Relaxed structures: amorphous SiO2/HfO2 with an oxide layer of 50% Ba and 50% Gd

Each slab has the added oxide between SiO2 below and HfO2 above. Learned potentials melted, quenched and relaxed it. DFT then relaxed only its middle, for up to 12 steps.

A slab (Ba4Gd4Hf24O106Si24), relaxed in r2SCAN:
162
Lattice="10.5 0 0 0 10.5 0 0 0 29" pbc="T T F"
O 3.771 7.743 5.045
O 9.585 5.311 5.149
O 9.933 0.17 5.323
O 9.465 2.635 5.271
O 1.26 6.575 5.322
O 5.697 9.625 5.326
O 1.648 9.165 5.423
O 7.476 1.032 5.686
Si 2.315 7.725 5.741
O 9.752 8.157 5.702
O 6.062 6.858 5.816
Si 5.131 8.196 5.832
Si 10.224 6.617 5.887
Si 9.016 1.282 6.039
O 4.958 1.707 6.022
Si 0.182 9.459 6.039
Si 6.038 0.501 6.149
Si 9.757 3.975 6.077
O 5.662 4.224 6.391
O 0.708 3.971 6.794
Si 4.71 3.021 6.96
O 3.136 3.356 6.988
Si 5.891 5.716 6.99
O 8.655 4.036 7.265
O 2.402 7.455 7.351
O 4.741 8.423 7.403
O 9.818 6.382 7.458
O 0.458 9.829 7.615
O 6.136 0.165 7.708
O 9.345 1.273 7.66
Si 1.774 3.389 7.859
O 4.539 5.926 7.882
O 7.151 5.95 7.979
Si 8.667 5.42 8.099
Si 3.788 7.325 8.158
O 1.317 1.88 8.29
Si 0.189 0.711 8.449
O 5.104 2.772 8.505
Si 5.28 9.605 8.863
O 1.856 4.27 9.178
O 4.031 8.222 9.489
O 6.549 8.931 9.573
O 4.588 0.356 9.667
O 8.999 5.381 9.701
Si 5.151 1.904 9.879
O 0.089 0.252 9.972
O 6.768 1.731 10.269
O 8.916 8.739 10.592
Gd 0.405 4.367 10.758
O 9.278 2.738 10.933
Si 7.326 8.558 10.943
O 6.999 4.254 10.955
O 4.471 2.615 11.137
Si 7.997 5.544 11.055
O 7.145 6.89 11.072
Si 10.072 9.738 11.148
Si 7.663 2.729 11.168
O 1.467 6.152 11.345
O 0.785 8.764 11.63
Ba 4.223 5.146 11.984
O 9.51 0.182 12.306
O 8.994 5.333 12.281
Si 1.167 7.37 12.335
O 6.909 9.284 12.284
O 7.637 2.335 12.743
O 0.536 3.591 12.902
Hf 9.695 2.021 13.034
Ba 5.442 0.969 13.067
O 2.525 7.46 13.255
O 3.915 9.705 13.278
O 5.141 7.178 13.398
O 0.121 6.914 13.516
Si 3.951 8.198 13.657
Hf 10.07 5.035 14.115
O 0.613 1.129 14.169
Ba 7.503 7.916 14.427
O 4.024 4.101 14.502
O 9.164 3.177 14.721
O 0.088 9.007 14.993
Si 0.357 0.036 15.355
O 3.614 8.147 15.352
Ba 1.996 2.885 15.51
O 0.994 5.236 15.452
Gd 1.441 7.418 15.494
O 8.791 5.571 15.591
O 5.988 2.772 15.704
Si 5.03 4.147 15.728
O 6.227 5.282 15.761
Hf 7.744 3.748 16.028
O 9.501 0.568 16.098
O 5.915 9.421 16.068
O 1.691 0.199 16.307
Si 4.57 8.697 16.537
O 4.477 4.402 17.279
O 7.875 2.267 17.593
O 0.749 7.437 17.632
O 4.64 7.404 17.568
O 3.837 9.707 17.58
Gd 5.975 0.675 17.816
O 7.61 4.687 17.848
Gd 9.434 6.157 17.788
O 7.469 7.269 17.804
O 3.919 1.827 17.852
O 0.74 2.173 17.868
Hf 9.476 0.911 18.029
Hf 5.931 5.847 18.051
Hf 2.281 0.575 18.227
O 8.031 10.112 18.442
O 0.356 10.143 18.676
O 2.428 4.361 19.148
O 9.661 4.493 19.239
Hf 4.078 3.282 19.262
Hf 7.654 3.315 19.409
Hf 0.866 8.341 19.412
Hf 4.107 8.422 19.423
Hf 7.474 8.485 19.4
O 5.75 9.6 19.403
Hf 0.789 3.369 19.473
O 5.795 4.461 19.521
O 6.057 1.967 19.729
O 2.532 9.658 19.652
O 5.865 7.083 19.845
O 9.417 7.513 19.761
O 2.392 1.894 19.906
O 9.325 1.971 19.857
O 2.489 7.171 19.893
O 0.666 3.092 21.495
O 4.172 3.091 21.489
O 7.67 3.092 21.492
O 0.671 8.343 21.506
O 4.173 8.344 21.506
O 7.674 8.346 21.507
O 0.67 0.565 21.693
O 4.171 0.564 21.692
O 7.671 0.565 21.7
O 0.672 5.817 21.693
O 4.172 5.817 21.689
O 7.671 5.819 21.694
Hf 2.421 1.681 21.976
Hf 5.92 1.68 21.977
Hf 9.42 1.683 21.981
Hf 2.422 6.934 21.986
Hf 5.921 6.935 21.986
Hf 9.422 6.935 21.988
Hf 0.67 4.346 23.08
Hf 4.171 4.344 23.074
Hf 7.669 4.344 23.078
Hf 0.671 9.599 23.088
Hf 4.17 9.598 23.089
Hf 7.671 9.597 23.092
O 2.422 3.052 23.445
O 5.919 3.05 23.447
O 2.421 0.248 23.51
O 5.917 0.245 23.513
O 9.422 0.247 23.514
O 9.417 3.052 23.453
O 2.422 5.493 23.507
O 5.918 5.491 23.507
O 9.42 5.492 23.508
O 2.421 8.305 23.46
O 5.922 8.302 23.462
O 9.424 8.304 23.463

A slab (Ba4Gd4Hf24O106Si24), relaxed in r2SCAN:
162
Lattice="10.5 0 0 0 10.5 0 0 0 30" pbc="T T F"
O 0.125 0.099 5.455
O 0.422 7.996 5.513
O 2.744 9.601 5.662
O 8.546 9.056 5.759
O 8.246 1.367 5.879
Si 1.164 9.407 5.921
O 8.871 6.288 6.022
O 7.656 3.997 6.064
Si 9.131 0.048 6.162
Si 9.46 7.758 6.242
O 4.395 0.877 6.612
O 6.388 6.367 6.599
O 4.925 8.612 6.677
Si 7.702 5.45 6.798
Si 3.871 9.848 6.847
Si 7.792 2.586 6.869
O 3.899 6.18 7.319
O 3.931 3.467 7.423
Si 5.206 7.167 7.36
O 6.352 2.299 7.523
O 1.158 9.436 7.532
Si 4.771 2.083 7.655
O 9.299 10.493 7.791
O 9.624 7.905 7.878
O 8.867 2.793 8.08
Si 3.706 4.853 8.255
Si 10.282 9.322 8.339
O 7.91 5.144 8.404
O 3.472 9.816 8.435
O 5.641 7.363 8.925
O 2.251 5.004 8.954
O 4.45 1.598 9.168
Si 8.786 3.986 9.191
O 10.291 4.421 9.448
O 4.855 4.927 9.416
Si 3.788 0.198 9.797
O 10.433 9.442 9.923
Si 1.264 4.436 10.094
Si 5.463 6.277 10.134
O 1.914 3.008 10.416
O 7.95 3.592 10.495
O 2.201 8.285 10.696
O 4.543 9.566 10.723
O 6.8 5.902 10.932
O 2.822 0.791 10.984
Ba 7.678 0.36 11.14
O 4.362 6.887 11.134
Si 0.681 8.621 11.13
O 10.257 7.338 11.444
Si 3.673 8.311 11.445
O 1.087 5.171 11.513
Si 2.548 2.254 11.689
Si 7.546 4.674 11.667
O 6.98 8.607 12.055
O 9.309 1.853 12.183
O 8.934 5.222 12.331
Si 10.415 5.968 12.336
O 3.877 2.935 12.365
O 0.699 9.603 12.393
O 6.472 3.933 12.608
O 5.827 1.332 12.836
O 1.447 2.213 12.878
O 3.512 8.543 13.016
Si 5.364 2.848 13.162
Si 10.319 2.061 13.352
Si 7.476 8.468 13.544
O 8.889 9.305 13.641
O 0.429 6.226 13.817
Si 10.466 9.619 13.833
Gd 4.613 10.259 13.859
O 10.458 0.696 14.313
O 10.23 3.236 14.455
O 7.553 7.147 14.525
O 6.395 9.243 14.529
O 5.234 3.175 14.746
O 2.883 0.77 14.851
O 0.607 8.747 14.994
Gd 2.128 7.019 15.193
Gd 1.882 2.844 15.272
O 2.734 4.836 15.321
Ba 9.295 5.38 15.733
O 4.425 7.119 15.722
Gd 4.739 4.909 16.09
Hf 6.247 7.867 16.071
O 4.805 10.337 16.294
Si 3.313 0.447 16.408
O 6.795 5.992 16.745
Ba 9.974 10.404 16.787
O 3.313 1.997 17.025
O 2.234 9.854 17.027
O 0.72 2.268 17.14
O 1.101 6.323 17.068
O 7.357 9.226 17.078
Ba 6.275 1.895 17.481
O 5.245 4.406 18.257
O 8.204 4.189 18.589
Hf 1.829 2.149 18.734
O 3.203 7.522 18.707
O 5.858 7.568 18.705
O 8.235 0.459 18.817
O 2.568 4.096 18.841
Hf 6.843 5.69 18.796
O 8.406 7.334 18.808
Hf 1.749 6.031 18.882
O 3.239 0.553 18.982
Hf 7.303 9.069 19.029
Hf 2.15 9.302 18.989
O 0.637 0.157 19.243
O 0.758 7.91 19.494
O 5.445 2.327 19.92
O 0.144 2.522 19.916
O 0.137 5.486 19.961
Hf 4.254 4.045 20.129
Hf 9.273 3.966 20.248
O 5.698 9.612 20.157
Hf 9.496 0.753 20.3
Hf 4.482 7.473 20.275
O 5.537 5.686 20.416
Hf 9.603 7.26 20.362
Hf 4.494 0.707 20.454
O 3.05 5.883 20.72
O 8.647 9.216 20.714
O 3.037 2.341 20.808
O 8.222 5.735 20.82
O 3.142 9.204 20.794
O 8.283 2.284 20.871
O 4.243 0.528 22.424
O 9.495 0.53 22.436
O 4.243 4.035 22.429
O 9.495 4.032 22.437
O 4.243 7.528 22.426
O 9.496 7.527 22.436
O 1.716 0.528 22.622
O 6.968 0.53 22.625
O 1.714 4.032 22.616
O 6.969 4.03 22.626
O 1.713 7.526 22.622
O 6.967 7.53 22.628
Hf 2.833 2.281 22.904
Hf 8.085 2.28 22.916
Hf 2.834 5.78 22.908
Hf 8.085 5.782 22.92
Hf 2.831 9.278 22.906
Hf 8.083 9.28 22.918
Hf 0.251 0.528 24.017
Hf 5.494 0.528 24.01
Hf 0.251 4.029 24.017
Hf 5.497 4.03 24.013
Hf 0.249 7.527 24.02
Hf 5.493 7.529 24.014
O 1.398 2.282 24.433
O 4.201 2.281 24.378
O 6.642 2.28 24.437
O 9.455 2.28 24.39
O 1.397 5.775 24.44
O 4.199 5.788 24.387
O 6.641 5.778 24.441
O 9.453 5.785 24.396
O 1.399 9.276 24.439
O 4.2 9.281 24.379
O 6.642 9.28 24.442
O 9.456 9.281 24.389

A slab (Ba4Gd4Hf24O106Si24), relaxed in r2SCAN:
162
Lattice="10.5 0 0 0 10.5 0 0 0 29" pbc="T T F"
O 7.008 1.477 5.058
O 7.602 4.289 5.091
O 7.91 9.407 5.143
O 3.692 1.853 5.258
O 8.846 6.849 5.316
O 3.615 4.779 5.359
O 2.352 7.379 5.434
O 5.194 10.15 5.462
O 0.074 8.82 5.666
Si 6.789 10.482 5.702
Si 7.038 2.917 5.828
O 2.514 9.981 5.76
Si 9.007 8.393 5.869
Si 3.836 0.393 6.012
Si 3.943 3.288 6.013
Si 7.943 5.652 5.963
Si 2.973 6.073 6.181
Si 1.629 8.667 6.154
O 6.534 6.389 6.275
O 5.534 3.272 6.368
O 1.665 5.462 6.932
O 8.116 2.613 6.994
O 2.869 3.189 7.242
O 4.109 6.675 7.187
O 8.678 5.124 7.327
O 6.96 10.434 7.323
O 0.127 3.354 7.546
O 8.649 8.45 7.467
O 3.984 0.674 7.617
Si 5.672 6.67 7.607
Si 1.584 4.051 7.71
Si 9.042 3.619 7.842
O 1.655 8.47 7.78
Si 7.398 9.168 8.243
O 6.181 8.06 8.302
O 5.913 5.393 8.575
Si 3.118 0.819 8.952
O 1.584 1.439 9.031
O 1.853 4.093 9.337
Si 2.123 8.516 9.346
O 8.777 3.505 9.415
O 3.063 9.841 9.602
O 7.657 9.545 9.764
O 3.027 7.302 9.922
O 3.663 1.973 9.999
Si 2.097 2.658 10.074
Si 6.284 5.489 10.153
O 7.597 6.413 10.323
O 0.82 8.677 10.267
O 7.43 1.467 10.418
Si 7.88 2.975 10.644
O 6.616 4.018 10.826
Si 8.004 0.045 11.009
O 9.664 0.046 11.114
O 5.046 6.004 11.066
Si 3.769 7.054 11.386
Si 10.393 9.119 11.524
O 1.652 2.658 11.589
O 9.187 8.065 11.67
Si 8.285 6.759 11.773
O 8.752 2.994 12.009
O 9.397 5.57 12.045
O 4.218 8.385 12.149
Ba 2.89 0.212 12.352
O 2.886 6.125 12.358
O 7.486 10.257 12.481
O 7.093 6.814 12.849
O 0.706 9.309 12.89
Si 9.15 4.259 12.958
Gd 2.141 4.302 13.088
Gd 5.775 5.018 13.543
O 4.078 3.346 13.563
O 10.487 3.818 13.741
O 4.828 0.732 13.808
O 7.938 4.586 13.94
Ba 6.04 8.95 13.992
Ba 9.66 0.779 14.15
Si 4.849 2.183 14.452
O 6.261 2.886 14.722
O 1.792 0.925 14.956
O 1.858 5.195 15.099
Ba 1.247 7.911 15.332
O 5.524 5.63 15.652
Hf 0.298 4.263 15.822
O 4.082 1.953 15.935
O 9.691 9.379 15.942
O 9.398 2.736 15.998
Si 2.892 0.753 16.089
Gd 7.524 4.108 16.072
O 9.573 5.696 16.209
O 3.454 9.719 16.271
Hf 4.715 5.758 17.529
O 2.552 1.228 17.645
O 5.856 3.803 17.616
O 5.649 7.703 17.62
O 0.59 4.132 17.782
O 3.161 7.254 17.798
Hf 9.329 9.251 17.825
O 8.045 0.41 17.864
O 3.351 4.196 17.947
O 8.281 7.451 17.93
O 5.203 0.477 18.032
Hf 4.426 2.401 18.147
O 8.423 4.174 18.136
O 0.347 7.733 18.143
Hf 4.348 9.105 18.093
Gd 9.598 2.125 18.198
Hf 9.622 5.916 18.326
O 0.202 0.04 18.568
O 5.845 5.754 19.245
Hf 1.874 4.104 19.41
Hf 1.906 7.336 19.413
Hf 6.931 7.552 19.425
Hf 6.819 0.47 19.454
Hf 1.761 0.756 19.49
Hf 6.965 3.997 19.491
O 5.793 2.319 19.648
O 2.833 9.302 19.632
O 0.698 2.409 19.701
O 0.613 5.745 19.688
O 5.692 9.186 19.695
O 8.242 2.239 19.94
O 3.198 2.32 19.864
O 8.27 9.253 19.882
O 3.089 5.787 19.979
O 8.318 5.87 19.961
O 7.164 0.537 21.558
O 1.915 0.554 21.558
O 1.915 4.048 21.551
O 7.164 4.038 21.552
O 7.164 7.54 21.556
O 1.914 7.556 21.555
O 4.444 4.045 21.747
O 4.444 7.548 21.749
O 4.444 0.545 21.751
O 9.694 0.547 21.754
O 9.694 4.045 21.753
O 9.692 7.55 21.755
Hf 3.328 2.296 22.037
Hf 8.58 2.294 22.039
Hf 3.332 5.797 22.033
Hf 8.582 5.794 22.038
Hf 3.327 9.297 22.04
Hf 8.578 9.297 22.042
Hf 0.664 0.55 23.145
Hf 5.913 0.54 23.142
Hf 0.669 4.048 23.14
Hf 5.917 4.04 23.137
Hf 5.915 7.541 23.14
Hf 0.666 7.551 23.142
O 1.962 2.303 23.513
O 7.209 2.289 23.51
O 1.965 5.8 23.506
O 7.213 5.784 23.511
O 1.96 9.301 23.515
O 7.209 9.285 23.516
O 4.768 2.293 23.564
O 10.019 2.299 23.57
O 4.771 5.794 23.561
O 10.024 5.799 23.564
O 4.766 9.293 23.568
O 10.017 9.302 23.571

A slab (Ba4Gd4Hf24O106Si24), relaxed in r2SCAN:
162
Lattice="10.5 0 0 0 10.5 0 0 0 30" pbc="T T F"
O 9.705 2.914 5.548
O 0.666 5.363 5.466
O 2.442 7.147 5.835
O 4.953 0.424 5.906
O 10.183 0.298 5.975
O 7.594 1.298 5.986
O 0.193 8.203 6.072
O 2.316 9.972 6.072
Si 9.18 1.547 6.324
Si 10.303 4.247 6.281
O 4.221 5.457 6.314
Si 0.956 6.766 6.289
O 5.508 2.968 6.441
O 4.506 8.368 6.534
Si 0.749 9.684 6.538
Si 6.073 1.426 6.588
O 6.653 5.391 6.579
Si 3.874 9.891 6.609
O 9.153 5.271 6.74
Si 3.725 6.947 6.771
Si 5.353 4.503 6.958
O 0.578 3.699 7.602
Si 7.882 5.614 7.585
O 9.308 1.839 7.923
O 0.909 6.389 7.888
O 6.154 0.969 8.154
O 7.91 7.113 8.235
O 0.769 9.697 8.171
O 3.804 10.355 8.173
O 3.369 6.848 8.368
O 5.13 4.514 8.58
Si 10.492 2.656 8.698
O 7.689 4.542 8.806
Si 4.909 0.551 9.123
O 1.204 1.643 9.076
Si 2.011 6.292 9.074
Si 1.205 0.055 9.472
Si 6.327 4.722 9.692
Si 7.724 7.36 9.806
O 1.915 4.911 9.91
O 4.612 1.837 10.051
O 10.238 3.395 10.116
O 6.436 6.322 10.189
O 1.677 7.43 10.233
O 7.533 8.9 10.215
O 5.236 9.841 10.179
O 2.509 9.963 10.298
O 9.108 6.889 10.448
O 0.238 9.831 10.687
O 6.22 3.696 10.912
O 6.999 1.062 10.961
Si 0.859 4.253 11.001
Si 1.578 8.814 11.054
Si 6.584 9.952 11.071
Si 5.695 2.155 11.286
O 0.014 5.321 11.841
Si 9.336 6.427 11.986
O 1.678 3.387 12.078
O 7.967 5.966 12.622
Ba 5.508 7.124 12.637
O 1.874 8.557 12.623
O 6.624 9.48 12.587
Ba 9.19 0.379 12.745
O 5.241 1.946 12.754
O 9.965 7.696 12.798
Si 1.457 3.079 13.708
O 0.424 1.848 13.801
Si 0.691 8.173 13.784
O 0.753 4.424 14.363
O 0.176 9.53 14.431
O 2.808 2.779 14.52
O 5.123 5.536 14.486
Ba 8.189 4.458 14.675
O 1.196 6.982 14.746
Ba 4.364 0.4 14.802
O 5.29 8.117 15.296
O 8.783 2.058 15.617
Si 0.902 5.554 15.561
Si 5.673 6.577 15.644
O 7.304 6.648 15.62
O 5.911 2.751 15.722
Gd 4.152 3.997 15.826
Gd 0.306 0.791 15.929
Gd 7.47 8.776 16.311
O 10.012 5.577 16.351
O 2.188 5.162 16.492
O 2.319 0.136 16.557
O 6.212 0.108 16.667
Hf 7.276 1.899 16.793
O 9.129 10.115 16.759
O 5.156 5.807 16.973
O 7.396 3.476 18.228
O 0.429 1.06 18.288
O 4.073 3.72 18.296
O 4.141 1.061 18.421
O 0.642 3.639 18.432
O 7.38 6.18 18.534
O 7.443 8.913 18.483
O 4.104 9.055 18.485
Hf 2.368 10.346 18.474
O 7.586 0.964 18.628
Hf 2.271 4.843 18.591
Gd 9.37 5.119 18.552
O 0.574 9.089 18.558
Hf 9.368 10.314 18.802
Hf 5.74 10.374 18.818
Hf 5.658 5.212 18.904
O 0.995 6.269 18.992
O 3.723 6.139 19.202
Hf 0.544 2.387 19.984
Hf 4.05 2.407 19.963
Hf 7.542 7.591 20.035
O 2.284 1.254 20.059
Hf 7.597 2.457 20.067
Hf 0.453 7.817 20.068
Hf 4.14 7.847 20.087
O 9.288 6.641 20.168
O 5.791 1.326 20.27
O 9.348 1.281 20.269
O 2.347 3.817 20.436
O 5.797 3.833 20.442
O 9.246 3.777 20.447
O 5.801 6.606 20.376
O 2.325 8.806 20.479
O 5.799 9.12 20.488
O 9.254 9.095 20.471
O 4.048 2.65 22.147
O 7.546 2.654 22.147
O 0.554 7.903 22.134
O 4.048 7.902 22.145
O 7.547 7.904 22.138
O 0.545 2.653 22.152
O 0.553 5.178 22.336
O 4.051 5.178 22.337
O 7.551 5.181 22.335
O 0.551 10.433 22.331
O 4.052 10.429 22.343
O 7.549 10.431 22.338
Hf 2.301 4.062 22.631
Hf 5.801 4.064 22.626
Hf 9.3 4.066 22.631
Hf 2.3 9.315 22.623
Hf 5.801 9.316 22.628
Hf 9.3 9.319 22.617
Hf 0.55 1.398 23.732
Hf 4.051 1.401 23.733
Hf 7.551 1.402 23.731
Hf 4.052 6.649 23.727
Hf 0.553 6.655 23.72
Hf 7.552 6.654 23.723
O 9.303 0.254 24.148
O 2.3 2.695 24.107
O 5.798 2.695 24.102
O 9.294 2.698 24.108
O 2.295 7.947 24.098
O 5.804 7.944 24.1
O 9.302 7.949 24.087
O 2.297 0.252 24.151
O 5.803 0.253 24.159
O 2.303 5.504 24.152
O 5.802 5.503 24.151
O 9.302 5.509 24.15

A slab (Ba4Gd4Hf24O106Si24), relaxed in r2SCAN:
162
Lattice="10.5 0 0 0 10.5 0 0 0 30" pbc="T T F"
O 9.567 7.525 5.308
O 6.724 8.22 5.287
O 1.742 6.793 5.764
O 4.538 7.1 5.808
Si 8.147 7.855 6.076
Si 5.357 8.448 6.225
Si 0.199 6.823 6.286
O 7.968 3.675 6.456
O 10.166 5.298 6.536
Si 3.17 6.574 6.536
O 4.016 9.436 6.567
O 6.979 1.038 6.749
O 5.403 3.307 6.737
O 3.407 5.007 6.788
O 7.877 6.436 6.92
O 8.493 9.266 6.858
Si 6.842 2.643 7.084
Si 8.683 5.002 7.142
O 6.141 8.973 7.582
Si 7.304 10.127 7.57
Si 4.506 4.257 7.703
O 0.11 7.643 7.688
O 3.148 7.397 7.941
Si 3.329 9.028 8.015
O 1.824 9.548 8.265
O 5.345 5.358 8.617
O 6.963 2.756 8.694
O 3.683 3.305 8.714
O 8.854 4.557 8.715
Si 0.592 8.653 8.852
O 7.638 0.006 9.096
O 9.391 1.949 9.342
O 4.172 9.455 9.331
O 10.077 9.801 9.335
Si 8.355 3.193 9.445
Si 9.022 0.414 9.798
O 1.867 5.005 9.935
Si 3.095 3.946 10.14
O 0.997 7.628 10.072
Si 5.415 5.816 10.172
O 4.763 7.22 10.51
O 6.97 5.855 10.642
O 9.819 5.797 10.786
Si 0.945 6.146 10.79
Si 4.651 8.842 10.758
O 4.433 4.66 10.886
O 8.219 3.659 10.997
O 2.735 2.732 11.167
Si 8.37 5.281 11.275
O 8.745 0.501 11.396
O 5.926 9.447 11.457
O 3.329 9.069 11.704
O 0.702 1.155 11.914
O 1.494 6.035 12.28
Si 1.971 2.014 12.434
Si 9.79 0.77 12.616
O 8.296 5.631 12.842
O 3.059 0.896 13.058
Si 3.222 9.719 13.161
O 9.814 9.773 13.285
Ba 4.732 3.323 13.358
O 1.673 3.062 13.596
Ba 6.962 9.526 13.631
O 9.345 1.758 13.766
O 1.8 9.198 13.773
O 10.212 7.301 14.09
Si 0.277 8.771 14.11
O 4.381 9.319 14.187
Gd 0.968 5.4 14.271
O 6.906 4.033 14.385
Si 7.802 5.37 14.358
O 3.303 5.102 14.82
O 7.086 6.674 15.05
O 9.108 5.029 15.341
O 6.751 1.084 15.431
Gd 8.338 2.599 15.538
O 0.242 9.249 15.719
Ba 1.674 1.117 15.943
O 3.788 2.71 15.872
Ba 4.327 7.382 15.902
O 1.603 6.896 15.979
Si 3.097 4.174 16.135
O 1.486 3.999 16.464
Si 0.896 8.096 16.72
Gd 8.413 6.727 16.895
Gd 5.363 1.553 16.966
O 9.992 2.397 17.203
O 3.849 10.399 17.201
O 7.084 3.27 17.321
O 3.815 4.842 17.413
O 7.089 8.312 17.577
O 1.89 8.836 17.748
O 10.147 7.841 17.772
Hf 0.479 3.629 18.27
O 2.196 2.775 18.8
O 8.676 5.272 18.809
O 5.592 0.291 19.024
Hf 3.497 9.671 18.985
O 1.718 0.295 19.138
O 5.153 2.88 19.08
Hf 6.954 3.98 19.066
O 1.711 5.291 19.122
O 5.512 5.434 19.139
Hf 6.957 9.273 19.243
O 8.902 10.159 19.215
Hf 3.593 4.266 19.327
Hf 0.379 9.228 19.35
O 4.971 8.294 19.578
O 10.441 2.474 20.095
O 2.188 8.345 20.111
O 7.373 2.47 20.328
O 7.362 7.678 20.42
O 10.298 7.663 20.461
Hf 8.913 1.151 20.612
Hf 5.33 1.523 20.618
Hf 1.848 1.643 20.577
Hf 8.868 6.259 20.628
Hf 1.618 6.537 20.642
Hf 5.53 6.683 20.624
O 3.663 0.221 20.891
O 3.539 2.791 20.945
O 3.606 5.674 20.964
O 0.146 0.036 21.121
O 7.071 0.058 21.128
O 7.108 5.23 21.118
O 0.039 5.247 21.174
O 1.839 1.242 22.734
O 5.351 1.243 22.732
O 8.844 1.249 22.732
O 1.848 6.491 22.727
O 5.343 6.494 22.729
O 8.843 6.496 22.726
O 1.845 3.962 22.923
O 5.344 3.964 22.919
O 8.844 3.969 22.927
O 1.842 9.214 22.924
O 5.344 9.216 22.928
O 8.843 9.219 22.923
Hf 0.095 5.081 23.209
Hf 3.594 5.08 23.21
Hf 7.093 5.083 23.209
Hf 0.093 10.334 23.215
Hf 3.593 10.328 23.215
Hf 7.094 10.334 23.216
Hf 1.843 2.495 24.317
Hf 5.345 2.497 24.314
Hf 8.844 2.496 24.318
Hf 1.843 7.742 24.312
Hf 5.343 7.743 24.315
Hf 8.842 7.746 24.311
O 0.091 1.201 24.692
O 3.596 1.2 24.684
O 7.098 1.202 24.692
O 0.095 3.644 24.741
O 3.595 3.642 24.74
O 7.091 3.645 24.738
O 3.594 6.447 24.685
O 0.096 6.45 24.681
O 7.093 6.451 24.684
O 0.092 8.891 24.74
O 3.59 8.89 24.743
O 7.094 8.892 24.741

A slab (Ba4Gd4Hf24O106Si24), relaxed in r2SCAN:
162
Lattice="10.5 0 0 0 10.5 0 0 0 30" pbc="T T F"
O 8.241 4.316 5.479
O 5.349 4.508 5.611
O 0.232 5.026 5.598
O 10.277 2.437 6
O 2.716 5.594 6.012
O 0.695 7.567 6.068
Si 9.689 3.949 6.184
O 0.072 10.287 6.247
Si 6.854 4.629 6.293
O 8.18 1.117 6.44
Si 1.188 6.043 6.415
O 2.595 9.152 6.427
Si 3.985 4.705 6.537
O 5.634 1.477 6.66
Si 0.996 9.025 6.735
Si 9.772 1.103 6.798
O 3.477 3.138 6.775
O 6.851 6.189 6.803
O 5.046 8.304 7.24
Si 7.044 1.832 7.355
O 6.988 3.467 7.445
Si 4.295 1.884 7.472
Si 3.743 9.258 7.576
Si 5.669 6.847 7.742
O 3.729 0.395 7.79
O 9.613 4.097 7.811
O 4.532 5.652 7.787
O 0.929 5.877 8.026
O 0.747 9.041 8.346
O 9.845 1.242 8.45
Si 10.188 5.199 8.85
O 7.288 1.22 8.851
O 4.702 2.615 8.857
O 3.22 8.6 8.969
O 8.946 6.193 9.134
O 6.398 7.083 9.168
Si 1.889 9.463 9.533
O 2.364 0.582 9.706
Si 3.453 1.853 9.919
Si 9.389 1.559 9.976
Si 7.554 6.248 10.021
O 2.594 3.191 10.224
O 0.299 4.647 10.197
O 6.889 4.788 10.389
Ba 6.485 9.872 10.392
O 0.308 2.095 10.635
O 8.459 2.751 10.603
O 9.142 0.165 10.833
Si 1.108 3.439 10.892
O 1.571 8.916 10.994
O 4.39 1.32 11.129
O 7.725 7.037 11.44
O 3.63 7.21 11.438
Si 7.571 3.737 11.482
Ba 4.166 4.949 12.021
Si 2.714 8.315 12.096
O 1.462 4.048 12.325
O 6.484 2.927 12.391
O 3.726 9.633 12.401
Si 9.112 0.121 12.509
O 8.339 4.744 12.505
O 7.492 0.546 12.642
Si 3.81 0.719 12.578
O 2.4 1.461 12.822
Si 7.612 6.2 12.938
O 10.18 1.171 13.137
O 9.296 9.226 13.195
O 6.066 6.001 13.319
O 1.897 7.944 13.414
Si 6.579 1.657 13.485
O 5.031 1.091 13.577
Si 1.128 1.337 13.917
Si 1.452 4.295 13.955
O 8.34 6.845 14.185
Gd 10.436 7.671 14.271
O 2.928 4.732 14.435
O 0.465 5.498 14.355
O 0.966 2.838 14.537
O 1.558 0.144 14.86
O 7.246 1.851 14.886
Gd 5.606 6.577 15.536
O 3.695 7.611 16.039
Ba 8.947 3.498 16.051
Gd 2.03 6.053 16.219
Ba 8.26 10.026 16.219
O 0.742 7.998 16.391
Gd 2.532 9.431 16.379
O 5.972 4.856 16.723
O 10.026 1.186 16.816
O 0.552 4.65 16.902
O 6.496 8.002 16.853
O 1.559 9.868 18.333
O 4.235 9.93 18.348
O 1.815 6.436 18.449
O 6.817 2.712 18.479
O 9.512 9.655 18.537
O 6.811 10.106 18.481
Hf 0.244 1.189 18.614
O 1.512 2.8 18.578
O 4.287 2.782 18.553
O 9.513 3.05 18.617
Hf 5.548 4.426 18.581
O 4.663 6.399 18.589
O 9.665 6.413 18.599
Hf 5.588 8.303 18.57
Hf 0.444 4.596 18.834
Hf 0.397 8.09 18.789
Hf 5.623 1.164 19.012
O 7.144 4.839 19.77
O 7.132 7.978 19.837
Hf 8.18 2.916 20.048
Hf 3.151 6.378 20.033
Hf 2.907 9.877 20.041
Hf 8.214 9.88 20.041
Hf 2.893 2.83 20.058
Hf 8.389 6.391 20.118
O 1.824 8.143 20.234
O 1.828 1.043 20.262
O 1.924 4.662 20.25
O 7.04 1.146 20.439
O 9.532 1.11 20.361
O 4.334 1.07 20.537
O 4.402 4.611 20.468
O 9.621 8.14 20.541
O 4.369 8.208 20.451
O 9.577 4.647 20.571
O 3.201 2.884 22.16
O 8.45 2.877 22.161
O 3.2 6.379 22.16
O 8.449 6.381 22.16
O 3.199 9.877 22.159
O 8.449 9.88 22.161
O 0.48 2.878 22.356
O 5.728 2.879 22.358
O 0.478 6.374 22.357
O 5.728 6.38 22.355
O 0.476 9.877 22.357
O 5.729 9.88 22.357
Hf 4.617 1.128 22.641
Hf 9.865 1.129 22.643
Hf 4.614 4.629 22.643
Hf 9.865 4.626 22.643
Hf 4.614 8.13 22.642
Hf 9.864 8.126 22.642
Hf 1.952 2.878 23.746
Hf 7.202 2.878 23.747
Hf 1.952 6.375 23.746
Hf 7.201 6.379 23.745
Hf 1.951 9.876 23.744
Hf 7.203 9.879 23.747
O 3.249 1.13 24.112
O 8.499 1.131 24.118
O 3.248 4.631 24.119
O 8.496 4.629 24.115
O 3.249 8.128 24.117
O 8.5 8.129 24.119
O 0.807 1.128 24.169
O 6.057 1.128 24.172
O 0.805 4.626 24.173
O 6.055 4.63 24.17
O 0.808 8.126 24.167
O 6.058 8.131 24.169
